Relaxed structures from a DFT study of interstitial F in amorphous In-Zn oxide (In:Zn = 1:5)

They can include metastable forms and reference structures, such as a clean host or a free molecule. Learned potentials proposed many of the starting structures, and made any amorphous part.

A periodic cell (FIn12O78Zn60, charge -1), relaxed in r2SCAN:
151
Lattice="12.2896 0 0 0 12.2896 0 0 0 12.2896" pbc="T T T"
Zn 5.736 0.136 0.109
Zn 6.772 3.171 0.074
O 3.842 0.506 0.175
O 0.843 8.027 0.33
O 0.373 1.502 0.582
O 10.499 6.991 0.607
Zn 11.285 8.803 0.568
O 7.122 1.326 0.693
O 9.216 9.59 0.677
O 9.983 0.527 0.91
O 6.586 7.294 0.927
O 5.667 4.517 1.008
Zn 2.379 5.022 0.971
O 6.505 10.797 0.986
O 2.97 3.182 1.306
Zn 4.638 7.72 1.261
Zn 2.818 11.626 1.291
Zn 7.642 8.854 1.401
O 0.632 5.546 1.654
O 11.741 10.485 1.672
O 8.868 5.116 1.813
Zn 7.028 5.635 1.829
Zn 9.869 11.008 1.784
Zn 11.173 1.6 1.976
O 3.303 6.529 2.009
Zn 1.429 7.333 2.019
Zn 1.509 2.159 2.111
Zn 8.157 0.697 2.183
Zn 4.681 3.525 2.383
Zn 10.184 6.707 2.431
O 4.815 9.05 2.717
Zn 6.163 10.547 2.85
O 10.969 3.161 3.047
O 2.865 11.243 3.108
O 0.331 0.833 3.165
O 7.457 9.075 3.302
F 6.875 4.238 3.385
Zn 0.087 4.822 3.393
O 1.334 8.67 3.402
O 9.097 11.645 3.419
O 4.66 1.893 3.474
Zn 3.143 9.325 3.536
Zn 12.03 9.792 3.468
O 8.269 1.984 3.604
In 9.13 3.973 3.629
O 10.527 8.518 3.654
O 1.38 3.211 3.767
Zn 3.366 6.075 3.936
Zn 4.196 0.064 4.048
O 10.594 5.705 4.018
Zn 5.774 8.105 4.109
Zn 9.074 9.76 4.091
O 4.325 4.469 4.193
O 6.026 11.827 4.265
Zn 1.374 12 4.262
Zn 6.498 1.583 4.405
Zn 12.083 2.356 4.528
O 1.481 5.799 4.587
O 6.812 6.592 4.714
Zn 9.336 0.75 4.82
In 3.138 2.787 4.825
O 3.606 7.813 4.949
Zn 1.632 7.703 5.084
Zn 10.881 7.332 5.182
O 0.107 10.772 5.211
O 2.804 0.662 5.314
In 6.124 4.728 5.407
O 8.361 4.04 5.719
O 10.894 1.49 5.76
O 5.977 9.127 5.897
O 5.895 2.643 5.976
O 8.671 9.761 5.981
O 7.89 0.614 6.086
In 7.71 7.836 6.126
O 11.549 4.152 6.202
In 6.779 11.097 6.208
O 0.17 7.569 6.318
Zn 11.734 12.187 6.404
Zn 9.834 5.054 6.476
O 2.214 3.466 6.572
In 0.943 5.274 6.55
O 9.572 6.983 6.608
Zn 4.228 8.743 6.632
Zn 0.532 9.474 6.658
O 2.55 9.802 6.736
O 5.073 5.562 7.024
Zn 2.756 11.778 6.954
O 4.855 11.801 7.095
In 7.799 2.451 7.17
Zn 5.03 1.408 7.262
Zn 11.084 2.737 7.447
O 1.041 0.493 7.564
Zn 3.62 4.54 7.618
Zn 9.416 10.192 7.714
O 10.651 11.628 7.925
O 2.096 5.608 8.223
O 7.337 7.315 8.166
O 7.488 10.633 8.241
In 1.942 2.244 8.361
O 4.012 2.692 8.359
O 9.496 2.292 8.482
O 10.009 4.992 8.525
O 6.571 1.378 8.587
O 7.099 4.045 8.619
Zn 6.18 5.768 8.576
O 4.74 9.008 8.629
O 0.402 9.783 8.569
Zn 2.369 9.521 8.724
O 0.105 3.167 8.945
In 9.284 6.893 8.891
Zn 6.687 8.992 8.898
Zn 4.734 11.024 8.906
Zn 0.186 11.646 8.984
O 2.836 11.42 9.139
Zn 10.014 0.61 9.242
O 9.838 8.861 9.181
Zn 5.705 2.896 9.422
Zn 7.142 12.116 9.482
Zn 11.641 4.919 9.559
Zn 8.732 3.939 9.702
Zn 11.817 8.612 9.815
Zn 1.835 6.294 9.997
O 2.394 8.166 10.04
O 12.134 6.71 10.154
Zn 4.297 7.825 10.198
O 11.713 0.526 10.394
O 5.503 6.324 10.369
O 2.133 1.873 10.507
O 8.784 12.068 10.549
O 5.624 11.495 10.573
O 8.63 5.961 10.725
O 7.272 8.931 10.798
Zn 2.797 12.263 10.825
In 9.15 9.981 10.916
In 0.135 2.472 11.029
O 5.156 3.085 11.192
O 11.288 9.996 11.196
Zn 7.142 6.992 11.334
O 2.756 5.268 11.378
O 8.565 3.201 11.51
O 11.42 4.297 11.467
Zn 4.66 5 11.554
Zn 5.771 9.876 11.717
Zn 8.815 1.296 11.82
Zn 2.192 9.076 11.787
Zn 3.464 2.417 11.877
O 4.197 8.794 11.978
O 1.794 11.014 12.058
Zn 9.601 5.01 12.232
Zn 12.152 6.183 12.177
In 12.074 11.731 12.241

A periodic cell (FIn12O78Zn60, charge -1), relaxed in HSE06:
151
Lattice="12.2896 0 0 0 12.2896 0 0 0 12.2896" pbc="T T T"
Zn 5.737 0.124 0.114
Zn 6.762 3.155 0.061
O 3.844 0.506 0.176
O 0.841 8.034 0.331
O 0.367 1.486 0.566
O 10.501 6.998 0.617
Zn 11.284 8.809 0.569
O 7.115 1.321 0.689
O 9.208 9.608 0.669
O 9.949 0.552 0.931
O 6.597 7.292 0.928
O 5.672 4.503 1.005
Zn 2.385 5.03 0.961
O 6.476 10.779 0.994
O 2.97 3.187 1.3
Zn 4.651 7.727 1.268
Zn 2.831 11.609 1.283
Zn 7.629 8.876 1.397
O 0.637 5.545 1.649
O 11.743 10.502 1.666
O 8.874 5.104 1.818
Zn 7.035 5.623 1.811
Zn 9.875 11.021 1.775
Zn 11.187 1.6 1.964
O 3.312 6.528 2.011
Zn 1.442 7.329 2.007
Zn 1.508 2.171 2.1
Zn 8.191 0.738 2.179
Zn 4.672 3.534 2.391
Zn 10.174 6.705 2.436
O 4.819 9.036 2.734
Zn 6.16 10.537 2.865
O 10.961 3.155 3.047
O 0.351 0.837 3.148
O 2.885 11.24 3.104
O 7.46 9.073 3.302
F 6.882 4.272 3.4
Zn 0.087 4.821 3.387
O 1.343 8.666 3.391
O 9.11 11.647 3.419
O 4.649 1.906 3.491
Zn 12.034 9.779 3.463
O 8.263 2.001 3.612
In 9.137 3.977 3.638
Zn 3.15 9.322 3.552
O 10.522 8.525 3.655
O 1.378 3.211 3.765
Zn 3.368 6.074 3.937
O 10.592 5.7 4.018
Zn 4.193 0.078 4.056
Zn 5.79 8.114 4.131
Zn 9.067 9.768 4.098
O 4.323 4.467 4.21
Zn 1.389 11.999 4.247
O 6.02 11.828 4.273
Zn 6.496 1.583 4.419
Zn 12.08 2.336 4.503
O 1.485 5.789 4.593
Zn 9.322 0.754 4.824
In 3.124 2.792 4.82
O 6.805 6.599 4.765
O 3.603 7.81 4.959
Zn 1.63 7.69 5.066
Zn 10.872 7.331 5.183
O 0.125 10.778 5.204
O 2.8 0.671 5.316
In 6.12 4.73 5.419
O 8.368 4.036 5.721
O 10.904 1.48 5.752
O 5.984 9.138 5.912
O 5.909 2.654 5.985
O 8.664 9.756 5.986
O 7.877 0.617 6.089
In 7.713 7.844 6.144
O 11.544 4.171 6.223
In 6.773 11.102 6.212
O 0.173 7.578 6.299
Zn 11.746 12.185 6.403
Zn 9.824 5.063 6.49
In 0.944 5.26 6.538
O 2.208 3.454 6.566
O 9.568 6.992 6.617
Zn 4.231 8.747 6.636
Zn 0.541 9.472 6.656
O 2.554 9.802 6.742
O 5.074 5.54 7.037
Zn 2.759 11.776 6.954
O 4.856 11.808 7.097
In 7.797 2.454 7.171
Zn 5.041 1.414 7.26
Zn 11.087 2.735 7.437
O 1.049 0.498 7.572
Zn 3.608 4.531 7.612
Zn 9.41 10.192 7.719
O 10.655 11.622 7.917
O 2.074 5.589 8.21
O 7.345 7.319 8.171
O 7.483 10.639 8.232
In 1.934 2.247 8.361
O 3.994 2.679 8.353
O 9.496 2.287 8.465
O 10.002 5.005 8.537
O 6.578 1.382 8.584
O 7.095 4.041 8.617
Zn 6.19 5.77 8.575
O 4.749 9.011 8.636
O 0.397 9.777 8.568
Zn 2.361 9.528 8.727
O 0.104 3.151 8.95
In 9.277 6.894 8.901
Zn 6.695 8.997 8.899
Zn 4.726 11.021 8.902
Zn 0.184 11.643 8.976
O 2.834 11.418 9.148
Zn 10.018 0.605 9.23
O 9.828 8.855 9.193
Zn 5.693 2.891 9.407
Zn 7.14 12.114 9.479
Zn 11.628 4.907 9.571
Zn 8.724 3.939 9.695
Zn 11.81 8.606 9.812
Zn 1.834 6.294 9.981
O 2.4 8.162 10.03
O 12.137 6.7 10.159
Zn 4.301 7.829 10.199
O 11.713 0.515 10.401
O 5.508 6.328 10.366
O 2.125 1.876 10.504
O 8.789 12.063 10.538
O 5.625 11.498 10.568
O 8.633 5.969 10.729
O 7.281 8.942 10.797
Zn 2.794 12.27 10.828
In 9.154 9.985 10.92
In 0.132 2.456 11.021
O 5.15 3.089 11.178
O 11.283 9.997 11.197
Zn 7.143 7.003 11.33
O 2.764 5.281 11.373
O 8.558 3.198 11.5
O 11.423 4.271 11.469
Zn 4.666 4.999 11.542
Zn 5.768 9.878 11.704
Zn 8.8 1.29 11.815
Zn 2.196 9.062 11.778
Zn 3.465 2.415 11.874
O 4.199 8.789 11.98
O 1.8 11.006 12.055
Zn 9.597 4.992 12.23
Zn 12.142 6.189 12.183
In 12.094 11.716 12.231
